Relaxed structures: P63mc CdS(10-10) on Fm-3m LiF(100)

3 cells of CdS(10-10) on 10 of LiF(100), with [1-210] along [001]; the film is strained by −2.2% and −4.4% in the plane and +4.0% along its normal. The learned potential PET-MAD placed the film on the substrate, for up to three pairs of terminations. DFT then relaxed up to 6 Å on each side of the interface, with the rest of the substrate held and the rest of the film rigid, and the same atoms of each slab alone.

The interface (36 Cd, 90 F, 90 Li and 36 S atoms), relaxed in r2SCAN+rVV10:
252
Lattice="2.8046 2.8046 0 -14.0232 14.0232 0 0 0 53.76" pbc="T T F"
F -1.398 1.402 7.459
Li -2.803 2.803 7.541
Li 0.002 2.803 7.541
F -4.202 4.207 7.459
F -1.398 4.207 7.459
Li -5.608 5.607 7.541
Li -2.803 5.607 7.541
F -7.007 7.011 7.459
F -4.202 7.011 7.459
Li -8.412 8.412 7.541
Li -5.608 8.412 7.541
F -9.812 9.816 7.459
F -7.007 9.816 7.459
Li -11.217 11.217 7.541
Li -8.412 11.217 7.541
F -12.616 12.62 7.459
F -9.812 12.62 7.459
Li -14.022 14.021 7.541
Li -11.217 14.021 7.541
F -12.616 15.425 7.459
Li -1.398 1.404 9.474
Li 1.407 1.404 9.474
F -2.802 2.804 9.485
F 0.003 2.804 9.485
Li -4.203 4.209 9.474
Li -1.398 4.209 9.474
F -5.607 5.609 9.485
F -2.802 5.609 9.485
Li -7.007 7.013 9.474
Li -4.203 7.013 9.474
F -8.411 8.413 9.485
F -5.607 8.413 9.485
Li -9.812 9.818 9.474
Li -7.007 9.818 9.474
F -11.216 11.218 9.485
F -8.411 11.218 9.485
Li -12.617 12.623 9.474
Li -9.812 12.623 9.474
F -14.021 14.023 9.485
F -11.216 14.023 9.485
Li 0 0 11.474
F -1.402 1.402 11.474
F 1.402 1.402 11.474
Li -2.805 2.805 11.474
Li 0 2.805 11.474
F -4.207 4.207 11.474
F -1.402 4.207 11.474
Li -5.609 5.609 11.474
Li -2.805 5.609 11.474
F -7.012 7.012 11.474
F -4.207 7.012 11.474
Li -8.414 8.414 11.474
Li -5.609 8.414 11.474
F -9.816 9.816 11.474
F -7.012 9.816 11.474
Li -11.219 11.219 11.474
Li -8.414 11.219 11.474
F -12.621 12.621 11.474
F -9.816 12.621 11.474
Li -11.219 14.023 11.474
F 0 0 13.457
Li -1.402 1.402 13.457
Li 1.402 1.402 13.457
F -2.805 2.805 13.457
F 0 2.805 13.457
Li -4.207 4.207 13.457
Li -1.402 4.207 13.457
F -5.609 5.609 13.457
F -2.805 5.609 13.457
Li -7.012 7.012 13.457
Li -4.207 7.012 13.457
F -8.414 8.414 13.457
F -5.609 8.414 13.457
Li -9.816 9.816 13.457
Li -7.012 9.816 13.457
F -11.219 11.219 13.457
F -8.414 11.219 13.457
Li -12.621 12.621 13.457
Li -9.816 12.621 13.457
F -11.219 14.023 13.457
Li 0 0 15.441
F -1.402 1.402 15.441
F 1.402 1.402 15.441
Li -2.805 2.805 15.441
Li 0 2.805 15.441
F -4.207 4.207 15.441
F -1.402 4.207 15.441
Li -5.609 5.609 15.441
Li -2.805 5.609 15.441
F -7.012 7.012 15.441
F -4.207 7.012 15.441
Li -8.414 8.414 15.441
Li -5.609 8.414 15.441
F -9.816 9.816 15.441
F -7.012 9.816 15.441
Li -11.219 11.219 15.441
Li -8.414 11.219 15.441
F -12.621 12.621 15.441
F -9.816 12.621 15.441
Li -11.219 14.023 15.441
F 0 0 17.424
Li -1.402 1.402 17.424
Li 1.402 1.402 17.424
F -2.805 2.805 17.424
F 0 2.805 17.424
Li -4.207 4.207 17.424
Li -1.402 4.207 17.424
F -5.609 5.609 17.424
F -2.805 5.609 17.424
Li -7.012 7.012 17.424
Li -4.207 7.012 17.424
F -8.414 8.414 17.424
F -5.609 8.414 17.424
Li -9.816 9.816 17.424
Li -7.012 9.816 17.424
F -11.219 11.219 17.424
F -8.414 11.219 17.424
Li -12.621 12.621 17.424
Li -9.816 12.621 17.424
F -11.219 14.023 17.424
F -1.401 1.402 19.416
F 1.387 1.419 19.433
Li -2.807 2.807 19.411
Li 0.002 2.804 19.408
F -4.202 4.203 19.397
F -1.389 4.194 19.42
Li -5.622 5.621 19.404
Li -2.809 5.612 19.402
F -7.018 7.019 19.41
F -4.213 7.018 19.404
Li -5.615 8.419 19.411
F -9.809 9.809 19.411
F -7.007 9.813 19.422
Li -8.411 11.215 19.417
Li -5.612 11.221 19.418
F -12.636 12.636 19.411
F -9.819 12.624 19.403
Li -14.021 14.021 19.423
Li -11.225 14.028 19.415
Li -8.411 14.019 19.405
Li -1.401 1.402 21.33
F -2.804 5.608 21.343
Li -1.412 7.02 21.341
F -2.764 2.767 21.422
Li -1.41 4.215 21.445
F -5.644 5.645 21.373
Li -4.206 7.01 21.413
F -8.394 8.396 21.428
F -5.604 8.411 21.434
Li -9.8 9.801 21.412
Li -7.012 9.818 21.449
Li -4.219 9.827 21.381
F -11.215 11.215 21.357
F -8.417 11.223 21.398
Li -9.817 12.621 21.391
F -11.229 14.034 21.381
Li -9.833 15.44 21.385
F -0.043 0.046 21.46
Li 1.394 1.412 21.484
F -0.006 2.813 21.498
F -1.437 7.043 23.189
Li -2.774 8.38 23.331
Li -8.411 14.017 23.263
F -9.78 15.387 23.278
F 1.384 1.428 23.446
Li -2.912 2.913 23.405
F -1.413 4.223 23.422
Li -2.828 5.626 23.377
F -4.201 7.006 23.414
Li -5.605 8.412 23.383
F -6.997 9.808 23.38
F -9.851 9.852 23.366
Li -8.41 11.216 23.381
F -9.824 12.628 23.448
Li -11.212 14.017 23.354
Li -0.014 2.823 23.485
Li -8.455 8.458 23.511
Li -13.942 13.947 23.586
F -6.948 6.952 23.655
F -1.483 1.493 24.014
S -3.77 3.835 26.028
S -8.545 8.596 26.077
S -13.235 13.298 26.096
Cd -2.058 2.102 26.264
Cd -6.86 6.906 26.457
Cd -11.602 11.665 26.735
Cd -2.791 5.66 27.387
S -4.64 7.492 27.426
S -0.031 2.882 27.493
Cd -7.524 10.379 27.459
S -9.335 12.203 27.535
Cd -12.274 15.143 27.473
S -2.349 5.205 29.845
Cd -0.569 3.435 29.911
Cd -5.182 8.048 29.861
S -6.982 9.837 29.861
Cd -9.898 12.764 29.945
S -11.678 14.533 29.853
S -1.385 1.446 31.227
Cd -4.276 4.325 31.182
S -6.059 6.12 31.227
Cd -8.951 8.999 31.182
S -10.734 10.794 31.227
Cd -13.625 13.674 31.182
Cd -1.936 1.99 33.627
S -3.723 3.78 33.582
Cd -6.611 6.665 33.627
S -8.397 8.454 33.582
Cd -11.285 11.339 33.627
S -13.071 13.129 33.582
Cd -2.874 5.727 34.92
Cd -7.548 10.402 34.92
Cd -12.223 15.076 34.92
S 0.017 2.848 34.965
S -4.657 7.522 34.965
S -9.331 12.197 34.965
S -2.32 5.182 37.32
S -6.995 9.857 37.32
S -11.669 14.531 37.32
Cd -0.534 3.393 37.365
Cd -5.208 8.067 37.365
Cd -9.883 12.741 37.365
S -1.385 1.446 38.703
Cd -4.276 4.325 38.658
S -6.059 6.12 38.703
Cd -8.951 8.999 38.658
S -10.734 10.794 38.703
Cd -13.625 13.674 38.658
Cd -1.936 1.99 41.103
S -3.723 3.78 41.058
Cd -6.611 6.665 41.103
S -8.397 8.454 41.058
Cd -11.285 11.339 41.103
S -13.071 13.129 41.058
Cd -2.926 5.786 42.316
Cd -7.6 10.461 42.316
Cd -12.274 15.135 42.316
S -0.027 2.888 42.49
S -4.702 7.562 42.49
S -9.376 12.237 42.49
S -2.349 5.223 44.719
S -7.023 9.898 44.719
S -11.698 14.572 44.719
Cd -0.552 3.425 44.971
Cd -5.226 8.1 44.971
Cd -9.9 12.774 44.971
Cd -4.623 4.693 45.514
Cd -9.298 9.367 45.514
Cd -13.972 14.042 45.514
S -1.527 1.596 46.367
S -6.202 6.27 46.367
S -10.876 10.944 46.367

The strained slab of P63mc CdS(10-10) alone (36 Cd and 36 S atoms), relaxed in r2SCAN+rVV10:
72
Lattice="2.8046 2.8046 0 -14.0232 14.0232 0 0 0 33.6" pbc="T T F"
S -3.891 3.966 6.577
S -8.565 8.64 6.578
S -13.24 13.314 6.578
Cd -2.311 2.389 7.428
Cd -6.986 7.063 7.429
Cd -11.66 11.738 7.429
Cd -2.915 5.795 7.97
Cd -7.59 10.47 7.97
Cd -12.264 15.144 7.97
S -0.036 2.919 8.226
S -4.711 7.593 8.228
S -9.386 12.268 8.228
S -2.391 5.253 10.45
S -7.066 9.927 10.45
S -11.741 14.602 10.45
Cd -0.613 3.481 10.626
Cd -5.288 8.156 10.627
Cd -9.962 12.83 10.627
Cd -4.301 4.354 11.838
Cd -8.975 9.028 11.838
Cd -13.65 13.703 11.838
S -1.409 1.475 11.883
S -6.084 6.149 11.883
S -10.758 10.823 11.883
S -3.747 3.809 14.238
S -8.421 8.483 14.238
S -13.096 13.158 14.238
Cd -1.961 2.019 14.283
Cd -6.635 6.694 14.283
Cd -11.31 11.368 14.283
S -0.007 2.877 15.621
Cd -2.898 5.756 15.576
S -4.681 7.551 15.621
Cd -7.573 10.431 15.576
S -9.356 12.226 15.621
Cd -12.247 15.105 15.576
Cd -0.558 3.421 18.021
S -2.345 5.211 17.976
Cd -5.233 8.096 18.021
S -7.019 9.885 17.976
Cd -9.907 12.77 18.021
S -11.694 14.56 17.976
Cd -4.301 4.354 19.314
Cd -8.975 9.028 19.314
Cd -13.65 13.703 19.314
S -1.409 1.475 19.359
S -6.084 6.149 19.359
S -10.758 10.823 19.359
S -3.747 3.809 21.714
S -8.421 8.483 21.714
S -13.096 13.158 21.714
Cd -1.961 2.019 21.759
Cd -6.635 6.694 21.759
Cd -11.31 11.368 21.759
Cd -2.95 5.815 22.972
Cd -7.625 10.489 22.972
Cd -12.299 15.164 22.972
S -0.052 2.917 23.146
S -4.726 7.591 23.146
S -9.401 12.266 23.146
S -2.373 5.252 25.375
S -7.048 9.927 25.375
S -11.722 14.601 25.375
Cd -0.576 3.454 25.627
Cd -5.251 8.129 25.627
Cd -9.925 12.803 25.627
Cd 0.027 0.047 26.17
Cd -4.648 4.722 26.17
Cd -9.322 9.396 26.17
S -1.552 1.624 27.023
S -6.226 6.299 27.023
S -10.901 10.973 27.023
